Relaxed point defects in HfSiO4 (I41/amd)

Each is one defect in a periodic cell, named by the atoms that it adds and removes. Nearby atoms may have rearranged, and its site needn't be the most stable one. Unless it was free, the lattice is the bulk crystal's, which may come from another functional.

O in place of one Hf atom (Hf15O65Si16, charge -3, atomic moments summing to 0.9 μB), loosely relaxed in r2SCAN:
96
Lattice="6.582 -6.582 5.9715 6.582 6.582 5.9715 -6.582 -6.582 5.9715" pbc="T T T"
O -1.239 -1.618 2.664
O 1.216 -1.62 2.669
Si -0.014 -1.636 3.729
Hf 3.317 1.664 3.736
O 3.28 -2.853 4.131
O 3.289 -0.422 4.13
O -0.015 -2.868 4.782
O -0.016 -0.391 4.768
Hf -0.011 -4.935 5.239
Si 3.259 -1.637 5.234
O -4.533 -4.914 5.625
O 4.517 -4.914 5.631
O 4.479 1.649 5.632
O 2.055 1.654 5.648
O -2.096 -4.918 5.652
O 2.077 -4.913 5.65
O 1.961 -1.63 6.212
O 4.37 -1.641 6.369
Si -3.325 -4.926 6.713
Si 3.305 -4.924 6.713
Hf -0.015 -1.652 6.723
Si 3.277 1.652 6.718
Hf 6.57 4.896 6.691
O 6.576 -6.211 7.127
O 6.6 -3.919 7.057
O -0.011 -3.734 7.111
O 6.571 0.525 7.099
O -0.01 -6.148 7.166
O 6.569 2.947 7.23
O 6.539 -2.613 7.38
O -3.322 -6.153 7.776
O 3.294 -6.152 7.776
O -3.331 -3.732 7.81
O 3.308 -3.729 7.811
O 3.255 0.459 7.812
O 3.289 2.873 7.788
Hf -3.291 -8.222 8.211
Hf 3.268 -8.222 8.215
Si -0.011 -4.924 8.228
Hf 3.365 -1.623 8.163
Si 6.57 1.652 8.215
Si 6.575 -5.098 8.269
O -1.227 -8.25 8.592
O 1.203 -8.251 8.594
O -1.234 -1.672 8.606
O 1.206 -1.675 8.603
O 5.179 -1.479 8.945
O 7.942 -1.51 8.923
O 7.797 -4.951 9.293
O -1.257 -4.89 9.252
O 1.234 -4.889 9.253
O 5.346 -4.944 9.283
O 5.357 1.64 9.317
O 7.785 1.642 9.316
Si -0.013 -8.259 9.723
Hf 3.243 -4.917 9.707
Si -0.014 -1.698 9.686
Si 6.565 -1.592 9.717
Hf 3.288 1.645 9.703
Hf 9.855 1.646 9.702
O 3.282 -9.436 10.103
O 3.271 -7.003 10.102
O 9.899 -2.877 10.149
O 3.238 -2.878 10.151
O 3.164 -0.373 10.183
O 9.956 -0.376 10.179
O -0.015 -9.599 10.578
O -0.013 -6.911 10.556
O -0.014 -2.893 10.798
O 6.565 -2.855 10.787
O -0.011 -0.46 10.75
O 6.579 -0.409 10.876
Hf -0.008 -11.516 11.074
Si 3.298 -8.219 11.204
Hf 6.57 -4.912 11.206
Si 3.261 -1.635 11.187
Si 9.876 -1.636 11.187
Hf -0.012 -5.084 11.275
O 2.078 -4.933 11.604
O 4.502 -4.931 11.616
O 4.593 -8.213 12.188
O 2.183 -8.228 12.335
O 2.064 -1.66 12.294
O 11.075 -1.654 12.292
O 4.487 -1.632 12.26
O 8.652 -1.64 12.264
Si 3.28 -4.931 12.688
Hf 6.569 -1.631 12.699
O 6.571 -6.149 13.065
O 6.568 -3.726 13.094
O 3.298 -6.125 13.782
O 3.274 -3.711 13.76
Hf 3.188 -8.208 14.127
Si 6.569 -4.953 14.152
O 5.341 -4.998 15.207
O 7.798 -4.992 15.206

O in place of one Hf atom (Hf15O65Si16, charge -5, atomic moments summing to 0.9 μB), loosely relaxed in r2SCAN:
96
Lattice="6.582 -6.582 5.9715 6.582 6.582 5.9715 -6.582 -6.582 5.9715" pbc="T T T"
O -1.241 -1.658 2.676
O 1.23 -1.654 2.682
Si -0.006 -1.654 3.733
Hf 3.292 1.653 3.717
O 3.302 -2.87 4.116
O 3.301 -0.434 4.115
O 0.004 -2.89 4.78
O 0.001 -0.417 4.779
Hf -0.001 -4.975 5.207
Si 3.272 -1.652 5.222
O -4.472 -4.967 5.59
O -2.062 -4.945 5.643
O 2.071 -4.942 5.626
O 4.493 -4.941 5.624
O 2.07 1.637 5.627
O 4.491 1.635 5.622
O 1.975 -1.653 6.175
O 4.424 -1.649 6.314
Si -3.296 -4.942 6.7
Si 3.286 -4.939 6.705
Hf 0.025 -1.653 6.729
Si 3.285 1.631 6.704
Hf 6.565 4.929 6.697
O 6.699 -3.89 7.013
O 6.68 0.58 7.015
O 0.001 -6.156 7.147
O 0.002 -3.74 7.098
O 6.568 -6.274 7.206
O 6.575 2.963 7.204
O -3.314 -6.163 7.773
O 3.286 -6.171 7.764
O 3.236 -3.754 7.796
O -3.295 -3.745 7.788
O 3.237 0.445 7.795
O 3.288 2.862 7.765
Hf -3.288 -8.236 8.207
Hf 3.274 -8.236 8.205
Si 6.585 -4.96 8.179
Si -0.004 -4.928 8.207
Hf 3.63 -1.656 8.179
Si 6.584 1.652 8.181
O -1.232 -8.234 8.565
O 1.22 -8.236 8.569
O -1.229 -1.654 8.609
O 1.234 -1.656 8.598
O 5.366 -2.641 8.755
O 5.354 -0.665 8.781
O 7.912 -1.651 8.882
O -1.255 -4.88 9.23
O 1.232 -4.892 9.246
O 5.364 -5.038 9.283
O 7.791 -4.922 9.296
O 7.793 1.613 9.295
O 5.364 1.737 9.286
Si 6.469 -1.652 9.606
Si -0.008 -8.236 9.684
Hf 3.283 -4.925 9.684
Si 0.013 -1.654 9.675
Hf 3.281 1.617 9.684
Hf 9.879 1.625 9.689
O 3.281 -9.455 10.09
O 3.284 -7.018 10.089
O 9.926 -2.898 10.145
O 9.927 -0.407 10.148
O 3.216 -2.894 10.177
O 3.204 -0.414 10.174
O -0.014 -9.586 10.508
O -0.012 -6.885 10.506
O -0.002 -2.876 10.77
O 0 -0.432 10.77
O 6.584 -2.845 10.862
O 6.597 -0.461 10.867
Hf 0.015 -11.429 11.225
Si 3.316 -8.236 11.193
Hf 0.015 -5.044 11.227
Hf 6.579 -4.914 11.177
Si 3.238 -1.653 11.2
Si 9.878 -1.654 11.172
O 2.108 -4.926 11.564
O 4.518 -4.949 11.614
O 4.612 -8.237 12.173
O 2.182 -8.232 12.302
O 2.054 -1.655 12.307
O 8.675 -1.656 12.262
O 11.079 -1.655 12.276
O 4.472 -1.649 12.262
Hf 6.583 -1.656 12.65
Si 3.286 -4.948 12.672
O 6.585 -6.149 13.069
O 6.581 -3.735 13.116
O 3.269 -3.726 13.743
O 3.287 -6.144 13.762
Hf 3.126 -8.236 14.11
Si 6.577 -4.96 14.178
O 5.328 -5.01 15.202
O 7.814 -4.995 15.217

O in place of one Si atom (Hf16O65Si15, charge +2), loosely relaxed in r2SCAN:
96
Lattice="6.582 -6.582 5.9715 6.582 6.582 5.9715 -6.582 -6.582 5.9715" pbc="T T T"
O 0 -0.031 0.101
O -1.198 -1.619 2.671
O 1.199 -1.625 2.669
Hf 3.362 1.652 3.7
Si 0.002 -1.609 3.782
O 3.277 -2.847 4.14
O 3.298 -0.415 4.147
O -0.002 -2.847 4.825
O 0.018 -0.389 4.833
Si 3.296 -1.636 5.232
Hf -0.002 -4.931 5.254
O -4.536 -4.86 5.623
O 4.531 -4.865 5.615
O 4.523 1.637 5.639
O 2.09 1.66 5.57
O -2.09 -4.94 5.651
O 2.086 -4.935 5.653
O 4.519 -1.654 6.319
O 2.08 -1.637 6.317
Si -3.325 -4.918 6.71
Si 3.323 -4.92 6.708
Hf 0.002 -1.632 6.717
Si 3.286 1.648 6.7
Hf 6.584 -1.596 6.794
Hf 6.582 4.662 6.894
O -0.002 -6.143 7.146
O -0.002 -3.701 7.139
O 6.584 0.364 7.152
O 6.583 2.706 7.159
O 6.576 -4.009 7.308
O -3.362 -6.134 7.803
O 3.352 -6.138 7.797
O -3.281 -3.716 7.81
O 3.297 -3.719 7.81
O 3.269 0.432 7.787
O 3.291 2.858 7.792
Hf -3.277 -8.233 8.211
Hf 3.276 -8.231 8.214
Si 0.001 -4.92 8.201
Hf 3.292 -1.639 8.224
O 6.606 -4.963 8.329
Si 6.582 1.532 8.275
O -1.215 -1.666 8.645
O 1.217 -1.668 8.645
O 5.375 -1.661 8.637
O 7.792 -1.657 8.639
O -1.216 -8.232 8.655
O 1.214 -8.234 8.654
O -1.202 -4.917 9.3
O 1.204 -4.915 9.297
O 7.671 -4.736 9.3
O 5.357 1.601 9.316
O 7.805 1.603 9.319
O 5.462 -4.833 9.36
Si 0 -8.195 9.728
Hf 3.229 -4.93 9.67
Si 0.001 -1.737 9.691
Si 6.583 -1.646 9.736
Hf 3.293 1.654 9.71
Hf 9.869 1.653 9.709
O 3.308 -9.429 10.112
O 3.279 -6.997 10.118
O 3.295 -2.865 10.119
O 9.869 -2.865 10.119
O 3.248 -0.428 10.138
O 9.917 -0.429 10.139
O 0 -0.273 10.582
O 0.002 -6.981 10.797
O 6.578 -2.829 10.837
O 6.582 -0.413 10.795
O -0.001 -9.366 10.896
O -0.001 -2.834 10.855
Hf -0.002 -11.377 11.059
Si 3.289 -8.217 11.204
Hf 0.004 -4.974 11.202
Si 3.271 -1.657 11.215
Si 9.893 -1.657 11.216
Hf 6.585 -4.897 11.253
O 2.063 -4.944 11.609
O 4.502 -4.926 11.555
O 2.066 -8.239 12.292
O 4.508 -8.209 12.284
O 2.056 -1.729 12.299
O 11.108 -1.731 12.301
O 4.495 -1.62 12.296
O 8.667 -1.622 12.295
Si 3.296 -4.935 12.674
Hf 6.581 -1.623 12.691
O 6.586 -6.142 13.127
O 6.584 -3.699 13.083
O 3.31 -6.15 13.762
O 3.288 -3.724 13.763
Hf 3.292 -8.22 14.193
Si 6.583 -4.9 14.161
O 5.366 -4.841 15.235
O 7.797 -4.841 15.238

O in place of one Si atom (Hf16O65Si15, charge -2), loosely relaxed in r2SCAN:
96
Lattice="6.582 -6.582 5.9715 6.582 6.582 5.9715 -6.582 -6.582 5.9715" pbc="T T T"
O 1.217 -1.646 2.644
O -1.238 -1.657 2.674
Si 0.002 -1.647 3.716
Hf 3.258 1.669 3.692
O 3.282 -0.42 4.141
O 3.29 -2.851 4.156
O 0.001 -2.885 4.789
O 0.086 -0.478 4.837
Hf 0.007 -4.959 5.221
Si 3.304 -1.635 5.224
O -4.443 -4.997 5.572
O -2.044 -4.961 5.645
O 2.05 1.619 5.57
O 4.485 1.644 5.622
O 2.088 -4.942 5.658
O 4.516 -4.887 5.659
O 2.1 -1.671 6.309
O 4.526 -1.645 6.296
Si -3.281 -4.946 6.698
Si 3.313 -4.95 6.746
Hf 0.019 -1.658 6.689
Hf 6.614 -1.594 6.703
Si 3.246 1.63 6.678
Hf 6.579 5.051 6.691
O 6.578 -6.216 6.944
O -0.004 -6.185 7.136
O 0.004 -3.748 7.116
O 7.056 -3.642 7.064
O 6.579 0.44 7.135
O 6.57 2.863 7.13
O 3.256 -6.19 7.78
O -3.304 -6.145 7.798
O -3.276 -3.708 7.753
O 3.318 -3.737 7.823
O 3.273 0.409 7.76
O 3.252 2.844 7.769
Hf -3.314 -8.221 8.217
Hf 3.293 -8.231 8.212
Si -0.01 -4.96 8.208
Hf 3.306 -1.676 8.204
Si 6.575 1.666 8.211
O 6.733 -4.042 8.391
O 1.207 -8.269 8.632
O -1.216 -1.7 8.579
O 1.232 -1.714 8.593
O 5.389 -1.662 8.589
O 7.826 -1.584 8.649
O -1.231 -8.258 8.653
O 7.775 -4.7 9.25
O 1.18 -4.956 9.3
O -1.253 -4.939 9.265
O 5.349 1.635 9.278
O 7.784 1.638 9.308
O 5.223 -5.184 9.571
Si -0.003 -8.273 9.724
Si 0.002 -1.709 9.651
Si 6.586 -1.677 9.696
Hf 3.265 1.629 9.677
Hf 9.887 1.658 9.739
Hf 3.356 -4.966 9.762
O 3.289 -9.474 10.127
O 3.226 -7.05 10.11
O 3.313 -2.865 10.128
O 9.892 -2.846 10.095
O 3.324 -0.449 10.088
O 9.901 -0.42 10.141
O -0.018 -2.895 10.747
O 0 -0.462 10.657
O 0.017 -9.461 10.838
O -0.008 -7.024 10.778
O 6.539 -2.852 10.813
O 6.564 -0.443 10.772
Hf 6.45 -4.974 11.097
Si 3.294 -8.243 11.19
Hf -0.013 -4.922 11.191
Si 3.303 -1.648 11.193
Si 9.873 -1.65 11.197
Hf 0.031 -11.644 11.323
O 2.032 -4.952 11.649
O 4.469 -4.889 11.783
O 4.524 -8.222 12.247
O 2.103 -8.171 12.287
O 8.642 -1.665 12.258
O 11.074 -1.672 12.279
O 2.082 -1.644 12.255
O 4.499 -1.637 12.298
Hf 6.576 -1.692 12.698
Si 3.211 -4.925 12.758
O 6.565 -6.191 13.115
O 6.577 -3.728 13.125
O 3.237 -6.15 13.821
O 3.194 -3.705 13.824
Hf 3.295 -8.218 14.173
Si 6.563 -4.961 14.184
O 7.8 -4.971 15.237
O 5.333 -4.945 15.246

O in place of one Si atom (Hf16O65Si15, charge -4), loosely relaxed in r2SCAN:
96
Lattice="6.582 -6.582 5.9715 6.582 6.582 5.9715 -6.582 -6.582 5.9715" pbc="T T T"
O -1.235 -1.68 2.668
O 1.226 -1.679 2.666
Si -0.004 -1.666 3.718
Hf 3.18 1.63 3.773
O 3.278 -0.461 4.139
O 3.296 -2.883 4.177
O -0.004 -2.891 4.794
O -0.002 -0.489 4.828
Hf -0.004 -4.943 5.23
Si 3.276 -1.65 5.232
O -4.429 -5.06 5.588
O 4.42 -5.06 5.588
O -2.044 -4.948 5.66
O 2.035 -4.948 5.661
O 2.085 1.638 5.727
O 4.528 1.63 5.679
O 2.057 -1.661 6.299
O 4.469 -1.565 6.312
Si -3.277 -4.969 6.726
Si 3.269 -4.969 6.727
Hf 6.578 -1.723 6.695
Hf -0.004 -1.621 6.721
Si 3.313 1.637 6.75
Hf 6.578 5.021 6.688
O 6.577 -6.259 7.049
O -0.005 -6.17 7.145
O -0.004 -3.729 7.136
O 5.838 -3.648 7.075
O 7.308 -3.649 7.086
O 6.58 0.403 7.137
O 6.579 2.843 7.139
O -3.263 -6.187 7.791
O 3.255 -6.188 7.791
O -3.276 -3.719 7.76
O 3.265 -3.719 7.762
O 3.31 0.415 7.825
O 3.332 2.865 7.819
Hf -3.304 -8.232 8.22
Hf 3.297 -8.233 8.219
Si -0.004 -4.947 8.226
Hf 3.3 -1.665 8.209
Si 6.578 1.625 8.204
O -1.226 -8.227 8.63
O 1.22 -8.225 8.628
O -1.231 -1.683 8.617
O 1.223 -1.682 8.618
O 5.35 -1.599 8.651
O 7.807 -1.597 8.652
O -1.22 -4.946 9.293
O 1.212 -4.947 9.293
O 5.362 1.626 9.294
O 7.794 1.627 9.295
O 5.266 -4.973 9.412
O 7.891 -4.971 9.413
Si -0.002 -8.239 9.704
Hf 3.395 -4.952 9.745
Si -0.004 -1.663 9.686
Si 6.578 -1.625 9.702
Hf 3.252 1.621 9.708
Hf 9.904 1.621 9.71
O 3.277 -9.465 10.148
O 3.295 -7.043 10.11
O 3.286 -2.866 10.117
O 9.872 -2.866 10.116
O 3.308 -0.456 10.115
O 9.85 -0.455 10.114
O -0.004 -0.43 10.711
O 0.002 -9.448 10.762
O -0.003 -7.018 10.774
O -0.004 -2.877 10.76
O 6.577 -2.824 10.789
O 6.578 -0.419 10.793
Hf 6.578 -4.95 10.897
Si 3.297 -8.233 11.203
Hf -0.004 -4.942 11.193
Si 3.295 -1.661 11.198
Si 9.863 -1.662 11.197
Hf -0.004 -11.552 11.544
O 2.047 -4.953 11.649
O 4.49 -4.943 11.701
O 4.517 -8.242 12.27
O 2.105 -8.149 12.285
O 2.086 -1.663 12.273
O 4.508 -1.661 12.277
O 8.649 -1.662 12.275
O 11.07 -1.664 12.273
Si 3.261 -4.945 12.722
Hf 6.579 -1.694 12.697
O 6.58 -3.69 13.143
O 6.578 -6.206 13.154
O 3.262 -6.166 13.797
O 3.239 -3.717 13.79
Hf 3.274 -8.247 14.182
Si 6.578 -4.943 14.181
O 5.317 -4.932 15.203
O 7.838 -4.934 15.205

O in place of one Si atom (Hf16O65Si15, charge -6), loosely relaxed in r2SCAN:
96
Lattice="6.582 -6.582 5.9715 6.582 6.582 5.9715 -6.582 -6.582 5.9715" pbc="T T T"
O -1.256 -1.702 2.641
O 1.205 -1.701 2.658
Si -0.03 -1.681 3.699
Hf 3.191 1.633 3.767
O 3.264 -2.92 4.146
O 3.289 -0.488 4.127
O -0.04 -2.906 4.778
O -0.029 -0.484 4.79
Hf -0.049 -5.002 5.217
Si 3.256 -1.694 5.208
O 2.034 -5.046 5.647
O -4.512 -4.949 5.63
O -2.108 -4.939 5.645
O 4.414 -4.914 5.606
O 2.075 1.594 5.703
O 4.517 1.577 5.677
O 2.037 -1.676 6.264
O 4.454 -1.661 6.3
Hf 6.484 4.984 6.618
Si -3.325 -4.966 6.733
Si 3.261 -4.949 6.727
Hf 6.546 -1.877 6.653
Hf -0.03 -1.656 6.701
Si 3.293 1.601 6.736
O 6.337 -3.754 6.912
O 6.524 -6.316 6.963
O -0.041 -6.198 7.141
O 0.01 -3.785 7.089
O 6.603 0.381 7.144
O 6.548 2.819 7.12
O -3.297 -6.221 7.753
O 3.28 -6.165 7.791
O -3.275 -3.75 7.791
O 3.237 -3.716 7.769
O 3.301 0.38 7.814
O 3.29 2.82 7.806
Hf 3.276 -8.248 8.142
Hf -3.342 -8.28 8.205
Si -0.018 -4.972 8.21
Hf 3.377 -1.679 8.233
Si 6.551 1.61 8.194
O 7.679 -2.153 8.324
O -1.191 -1.829 8.519
O -1.256 -8.248 8.596
O 1.201 -8.207 8.593
O 1.256 -1.749 8.592
O 5.418 -1.584 8.669
O -1.236 -4.977 9.271
O 1.201 -4.968 9.272
O 5.319 1.625 9.269
O 7.746 1.643 9.306
O 7.897 -4.993 9.367
O 5.248 -4.909 9.383
Si -0.006 -1.743 9.626
Si -0.021 -8.238 9.655
Hf 3.375 -4.977 9.732
Si 6.827 -1.597 9.672
Hf 9.89 1.51 9.717
Hf 3.227 1.624 9.706
O 8.437 -0.946 9.977
O 3.274 -9.479 10.098
O 3.284 -7.052 10.086
O 3.286 -2.881 10.113
O 9.906 -2.893 10.138
O 3.266 -0.452 10.148
O 10.565 -0.412 10.138
O 0.023 -9.479 10.654
O -0.049 -7.021 10.72
O -0.037 -2.944 10.728
O 0.058 -0.514 10.65
Hf 6.581 -4.926 10.832
O 6.657 -2.818 10.785
O 6.301 -0.433 10.82
Si 9.731 -1.52 11.07
Si 3.287 -8.257 11.17
Hf -0.019 -4.992 11.195
Si 3.26 -1.685 11.201
Hf -0.064 -11.594 11.416
O 2.036 -4.975 11.626
O 4.475 -5.006 11.698
O 4.503 -8.252 12.226
O 2.06 -8.233 12.2
O 2.043 -1.72 12.263
O 4.452 -1.74 12.295
O 10.969 -1.699 12.267
O 8.636 -1.62 12.331
Si 3.238 -4.995 12.713
Hf 6.547 -1.705 12.653
O 6.579 -3.721 13.113
O 6.559 -6.249 13.176
O 3.179 -6.22 13.792
O 3.218 -3.78 13.787
Si 6.565 -4.962 14.159
Hf 3.148 -8.276 14.275
O 7.823 -4.971 15.193
O 5.319 -4.897 15.197

O in place of one Si atom (Hf16O65Si15, charge +1, atomic moments summing to 0.9 μB), loosely relaxed in r2SCAN:
96
Lattice="6.582 -6.582 5.9715 6.582 6.582 5.9715 -6.582 -6.582 5.9715" pbc="T T T"
O -1.21 -1.64 2.634
O 1.211 -1.642 2.631
Si 0.002 -1.613 3.721
Hf 3.368 1.651 3.698
O 3.283 -2.854 4.137
O 3.297 -0.418 4.142
O -0.002 -2.838 4.799
O 0.015 -0.386 4.786
Hf -0.001 -4.928 5.228
Si 3.299 -1.64 5.222
O -4.514 -4.901 5.623
O -2.081 -4.946 5.645
O 2.081 -4.944 5.647
O 4.517 -4.894 5.628
O 4.517 1.638 5.628
O 2.09 1.652 5.567
O 4.516 -1.652 6.312
O 2.08 -1.641 6.296
Si -3.311 -4.93 6.709
Si 3.311 -4.932 6.711
Hf 0.003 -1.649 6.692
Si 3.284 1.643 6.694
Hf 6.582 4.808 6.716
O 6.576 -6.325 6.78
Hf 6.585 -1.588 6.774
O -0.002 -6.16 7.141
O -0.003 -3.725 7.118
O 6.581 0.407 7.143
O 6.585 2.794 7.129
O 6.645 -3.875 7.321
O -3.338 -6.136 7.81
O 3.331 -6.141 7.805
O -3.281 -3.722 7.802
O 3.288 -3.724 7.803
O 3.275 0.427 7.774
O 3.275 2.854 7.779
Hf -3.293 -8.234 8.207
Hf 3.294 -8.235 8.205
Si -0.002 -4.937 8.192
Hf 3.285 -1.644 8.208
Si 6.582 1.614 8.236
O 6.622 -4.817 8.351
O -1.216 -1.686 8.603
O 1.217 -1.687 8.602
O 5.379 -1.663 8.633
O 7.795 -1.631 8.637
O -1.215 -8.264 8.664
O 1.214 -8.264 8.663
O -1.209 -4.942 9.286
O 1.2 -4.939 9.285
O 7.667 -4.67 9.317
O 5.359 1.638 9.293
O 7.801 1.636 9.297
O 5.408 -4.733 9.441
Si 0.001 -8.267 9.75
Hf 3.222 -4.934 9.667
Si 0.001 -1.688 9.675
Si 6.586 -1.637 9.734
Hf 3.289 1.648 9.702
Hf 9.873 1.65 9.709
O 3.302 -9.438 10.108
O 3.28 -7.003 10.113
O 3.285 -2.865 10.113
O 9.866 -2.866 10.109
O 3.285 -0.433 10.111
O 9.89 -0.43 10.116
O 0.001 -0.435 10.701
O 0.001 -7.023 10.802
O 0 -2.891 10.771
O 6.574 -0.402 10.786
O 0.002 -9.454 10.898
O 6.596 -2.81 10.857
Hf -0.001 -11.563 11.152
Si 3.286 -8.223 11.192
Hf 0.001 -4.964 11.197
Si 9.872 -1.651 11.196
Si 3.293 -1.65 11.195
Hf 6.579 -4.9 11.261
O 2.066 -4.946 11.601
O 4.501 -4.932 11.572
O 2.071 -8.237 12.285
O 4.506 -8.215 12.266
O 2.074 -1.687 12.266
O 11.091 -1.698 12.265
O 4.503 -1.627 12.291
O 8.662 -1.622 12.29
Si 3.288 -4.938 12.675
Hf 6.584 -1.637 12.711
O 6.585 -6.159 13.11
O 6.584 -3.728 13.112
O 3.299 -6.152 13.755
O 3.293 -3.725 13.757
Hf 3.298 -8.222 14.181
Si 6.582 -4.945 14.187
O 5.365 -4.928 15.256
O 7.797 -4.929 15.259

O in place of one Si atom (Hf16O65Si15, charge -1, atomic moments summing to 0.9 μB), loosely relaxed in r2SCAN:
96
Lattice="6.582 -6.582 5.9715 6.582 6.582 5.9715 -6.582 -6.582 5.9715" pbc="T T T"
O 1.221 -1.643 2.647
O -1.235 -1.652 2.662
Si -0.001 -1.633 3.712
Hf 3.312 1.659 3.697
O 3.288 -2.855 4.147
O 3.287 -0.42 4.139
O -0.002 -2.865 4.791
O 0.044 -0.444 4.818
Hf 0 -4.946 5.213
Si 3.301 -1.639 5.219
O -4.464 -4.974 5.592
O -2.056 -4.953 5.644
O 4.506 -4.894 5.648
O 2.057 1.625 5.561
O 4.488 1.643 5.616
O 2.081 -4.945 5.652
O 2.089 -1.663 6.296
O 4.519 -1.646 6.3
Si -3.288 -4.948 6.704
Si 3.306 -4.948 6.735
Hf 0.01 -1.658 6.684
Hf 6.601 -1.577 6.714
Si 3.252 1.633 6.679
Hf 6.577 5.045 6.692
O 6.551 -6.219 6.951
O -0.005 -6.184 7.141
O 0.002 -3.747 7.111
O 6.575 0.444 7.133
O 6.574 2.864 7.123
O 6.965 -3.698 7.161
O 3.263 -6.174 7.795
O -3.287 -6.149 7.803
O -3.288 -3.72 7.776
O 3.312 -3.734 7.816
O 3.274 0.412 7.758
O 3.253 2.846 7.766
Hf -3.308 -8.233 8.209
Hf 3.295 -8.236 8.209
Si -0.004 -4.957 8.201
Hf 3.297 -1.662 8.202
Si 6.576 1.672 8.211
O 6.776 -3.974 8.516
O 1.209 -8.284 8.649
O -1.219 -1.709 8.581
O 1.227 -1.716 8.582
O 5.387 -1.672 8.603
O 7.815 -1.572 8.642
O -1.224 -8.274 8.661
O 7.726 -4.823 9.2
O -1.233 -4.938 9.273
O 1.19 -4.948 9.291
O 5.351 1.642 9.278
O 7.79 1.647 9.298
O 5.269 -5.037 9.505
Si 0.004 -1.718 9.648
Si -0.002 -8.292 9.742
Hf 3.291 -4.95 9.731
Si 6.589 -1.653 9.71
Hf 3.269 1.636 9.683
Hf 9.884 1.652 9.722
O 3.295 -9.462 10.117
O 3.257 -7.029 10.113
O 3.293 -2.867 10.125
O 9.86 -2.858 10.098
O 3.316 -0.445 10.092
O 9.894 -0.429 10.13
O -0.01 -2.903 10.745
O 0.007 -0.473 10.657
O -0.005 -7.028 10.782
O 6.584 -2.849 10.814
O 6.56 -0.431 10.783
O 0.009 -9.474 10.876
Si 3.291 -8.238 11.188
Hf 6.504 -4.955 11.172
Hf -0.006 -4.921 11.204
Si 9.864 -1.653 11.196
Si 3.3 -1.647 11.193
Hf 0.015 -11.675 11.311
O 2.047 -4.95 11.629
O 4.481 -4.958 11.702
O 2.088 -8.204 12.281
O 4.514 -8.225 12.254
O 11.072 -1.676 12.271
O 2.085 -1.641 12.261
O 4.508 -1.647 12.287
O 8.643 -1.649 12.272
Si 3.241 -4.943 12.726
Hf 6.578 -1.682 12.711
O 6.575 -6.186 13.114
O 6.567 -3.746 13.114
O 3.25 -6.159 13.798
O 3.247 -3.718 13.788
Hf 3.294 -8.219 14.171
Si 6.568 -4.966 14.196
O 7.804 -4.966 15.244
O 5.341 -4.959 15.256

O in place of one Si atom (Hf16O65Si15, charge -3, atomic moments summing to 0.9 μB), loosely relaxed in r2SCAN:
96
Lattice="6.582 -6.582 5.9715 6.582 6.582 5.9715 -6.582 -6.582 5.9715" pbc="T T T"
O -1.231 -1.666 2.655
O 1.223 -1.667 2.656
Si -0.004 -1.655 3.713
Hf 3.181 1.634 3.767
O 3.284 -0.457 4.14
O 3.292 -2.88 4.174
O -0.004 -2.88 4.79
O -0.003 -0.47 4.814
Hf -0.005 -4.939 5.239
Si 3.283 -1.648 5.231
O -4.454 -5.016 5.592
O 4.444 -5.016 5.591
O -2.056 -4.954 5.661
O 2.047 -4.953 5.66
O 2.086 1.628 5.713
O 4.53 1.628 5.681
O 2.065 -1.653 6.299
O 4.484 -1.581 6.313
Si -3.287 -4.964 6.727
Si 3.278 -4.964 6.727
Hf -0.005 -1.631 6.7
Hf 6.579 -1.628 6.731
Si 3.307 1.635 6.746
Hf 6.579 5.017 6.692
O 6.578 -6.232 6.965
O -0.003 -3.742 7.13
O 5.904 -3.668 7.148
O 6.578 0.419 7.147
O 6.578 2.854 7.133
O -0.004 -6.181 7.158
O 7.252 -3.666 7.154
O -3.274 -6.184 7.789
O 3.265 -6.184 7.789
O -3.292 -3.713 7.758
O 3.284 -3.713 7.758
O 3.305 0.417 7.828
O 3.315 2.859 7.822
Hf -3.304 -8.229 8.22
Hf 3.296 -8.229 8.222
Si -0.004 -4.954 8.229
Hf 3.296 -1.665 8.214
Si 6.578 1.652 8.21
O -1.233 -1.715 8.601
O 1.225 -1.714 8.6
O 5.358 -1.588 8.65
O -1.224 -8.261 8.659
O 1.217 -8.26 8.658
O 7.799 -1.585 8.652
O -1.221 -4.947 9.297
O 1.212 -4.947 9.297
O 5.363 1.64 9.293
O 7.793 1.64 9.294
O 5.277 -4.917 9.383
O 7.879 -4.912 9.382
Si -0.003 -8.279 9.737
Hf 3.392 -4.949 9.74
Si -0.004 -1.714 9.654
Si 6.578 -1.61 9.717
Hf 3.269 1.629 9.713
Hf 9.887 1.629 9.712
O 3.282 -9.463 10.146
O 3.291 -7.038 10.112
O 3.285 -2.86 10.118
O 9.872 -2.859 10.117
O 3.296 -0.447 10.121
O 9.861 -0.448 10.121
O -0.005 -0.465 10.656
O -0.002 -9.47 10.842
O -0.004 -7.039 10.797
O -0.004 -2.889 10.764
O 6.578 -2.81 10.8
O 6.577 -0.402 10.797
Hf 6.578 -4.932 10.887
Si 3.292 -8.231 11.202
Hf -0.004 -4.938 11.186
Si 3.297 -1.659 11.202
Si 9.86 -1.658 11.202
Hf -0.004 -11.672 11.345
O 2.044 -4.954 11.653
O 4.489 -4.953 11.686
O 2.089 -8.164 12.284
O 4.509 -8.234 12.27
O 2.081 -1.665 12.268
O 4.508 -1.659 12.287
O 8.649 -1.658 12.287
O 11.075 -1.665 12.27
Si 3.268 -4.947 12.718
Hf 6.577 -1.695 12.711
O 6.579 -3.707 13.139
O 6.578 -6.227 13.163
O 3.268 -6.165 13.8
O 3.258 -3.723 13.794
Hf 3.279 -8.247 14.184
Si 6.578 -4.96 14.171
O 5.341 -4.953 15.237
O 7.815 -4.954 15.236
